Relaxed structures: Im-3m Ta(110) on P6422 TaSi2(10-10)

4 cells of Ta(110) on 1 of TaSi2(10-10), with [1-10] along [1-210]; the film is strained by +2.3% and −0.5% in the plane and −0.7% along its normal. The learned potential PET-MAD placed the film on the substrate, for up to three pairs of terminations. DFT then relaxed up to 6 Å on each side of the interface, with the rest of the substrate held and the rest of the film rigid, and the same atoms of each slab alone.

The interface (Si18Ta29), relaxed in r2SCAN+rVV10:
47
Lattice="4.7672 0 0 0 6.5525 0 0 0 35.84" pbc="T T F"
Ta 2.384 4.369 6.936
Si 3.484 0.061 7.244
Si 1.293 2.124 7.248
Si 0.001 4.371 7.888
Ta 3.566 2.202 8.702
Ta 1.2 6.541 8.696
Si 2.384 4.37 9.524
Si 1.231 2.187 10.071
Si 3.538 6.548 10.066
Ta 0 4.366 10.778
Si 1.251 0.004 11.399
Si 3.516 2.18 11.403
Si 2.384 4.368 12.046
Ta 3.575 0 12.8
Ta 1.192 2.184 12.8
Si 0.001 4.369 13.559
Si 3.625 2.195 14.207
Si 1.143 6.541 14.206
Ta 2.384 4.368 14.887
Si 3.644 0.002 15.493
Si 1.126 2.183 15.493
Si 0.001 4.369 16.177
Ta 3.545 2.222 16.93
Ta 1.226 6.515 16.93
Si 2.385 4.369 17.874
Si 1.093 2.306 18.001
Si 3.678 6.431 18
Ta 0.002 4.369 19.389
Ta 0.001 1.093 19.909
Ta 2.495 2.759 20.01
Ta 2.275 5.981 20.009
Ta 4.763 2.76 22.149
Ta 0.008 5.979 22.149
Ta 2.385 1.094 22.224
Ta 2.385 4.37 22.193
Ta 0.002 1.094 24.466
Ta 2.385 2.732 24.466
Ta 0.002 4.37 24.466
Ta 2.385 6.008 24.466
Ta 2.387 1.092 26.814
Ta 0.003 2.731 26.814
Ta 2.387 4.369 26.814
Ta 0.003 6.007 26.814
Ta 0.009 1.09 29.005
Ta 2.393 2.728 29.005
Ta 0.009 4.367 29.005
Ta 2.393 6.005 29.005

The strained slab of Im-3m Ta(110) alone (Ta20), relaxed in r2SCAN+rVV10:
20
Lattice="4.7672 0 0 0 6.5525 0 0 0 22.4" pbc="T T F"
Ta 4.765 1.091 6.687
Ta 2.381 2.729 6.688
Ta 4.765 4.367 6.687
Ta 2.381 6.006 6.688
Ta 2.381 1.091 8.902
Ta 4.765 2.729 8.902
Ta 2.381 4.367 8.902
Ta 4.765 6.005 8.902
Ta 4.764 1.091 11.201
Ta 2.381 2.729 11.201
Ta 4.764 4.367 11.201
Ta 2.381 6.005 11.201
Ta 2.382 1.09 13.55
Ta 4.766 2.728 13.55
Ta 2.382 4.366 13.55
Ta 4.766 6.004 13.55
Ta 0.005 1.088 15.74
Ta 2.388 2.726 15.74
Ta 0.005 4.364 15.74
Ta 2.388 6.002 15.74

The interface (Si18Ta29), relaxed in r2SCAN+rVV10:
47
Lattice="4.7672 0 0 0 6.5525 0 0 0 35.84" pbc="T T F"
Si 1.373 2.404 6.866
Si 3.402 6.343 6.87
Si 4.767 4.369 7.293
Ta 1.132 0.007 8.02
Ta 3.637 2.18 8.024
Si 2.384 4.37 8.645
Si 3.498 0.018 9.451
Si 1.273 2.169 9.45
Ta 4.765 4.369 10.069
Si 3.529 2.205 10.725
Si 1.238 6.534 10.722
Si 2.382 4.369 11.339
Ta 3.575 0 12.103
Ta 1.192 2.184 12.103
Si 4.764 4.368 12.838
Si 1.133 0.012 13.533
Si 3.634 2.169 13.539
Ta 2.377 4.365 14.145
Si 3.612 0.003 14.875
Si 1.142 2.183 14.864
Si 4.763 4.357 15.353
Ta 1.178 6.527 16.24
Ta 3.592 2.197 16.288
Si 2.398 4.449 17.143
Si 1.186 2.065 17.718
Si 3.73 0.103 17.816
Ta 4.758 4.316 17.966
Ta 1.7 0.374 19.703
Ta 4.191 2.016 19.762
Ta 1.928 3.625 19.814
Ta 4.123 5.421 20.174
Ta 1.817 2.023 22.128
Ta 1.806 5.304 22.145
Ta 4.215 0.452 22.212
Ta 4.209 3.61 22.205
Ta 1.81 0.395 24.459
Ta 4.194 2.033 24.459
Ta 1.81 3.671 24.459
Ta 4.194 5.31 24.459
Ta 4.195 0.394 26.808
Ta 1.812 2.032 26.808
Ta 4.195 3.67 26.808
Ta 1.812 5.309 26.808
Ta 1.818 0.392 28.998
Ta 4.201 2.03 28.998
Ta 1.818 3.668 28.998
Ta 4.201 5.306 28.998
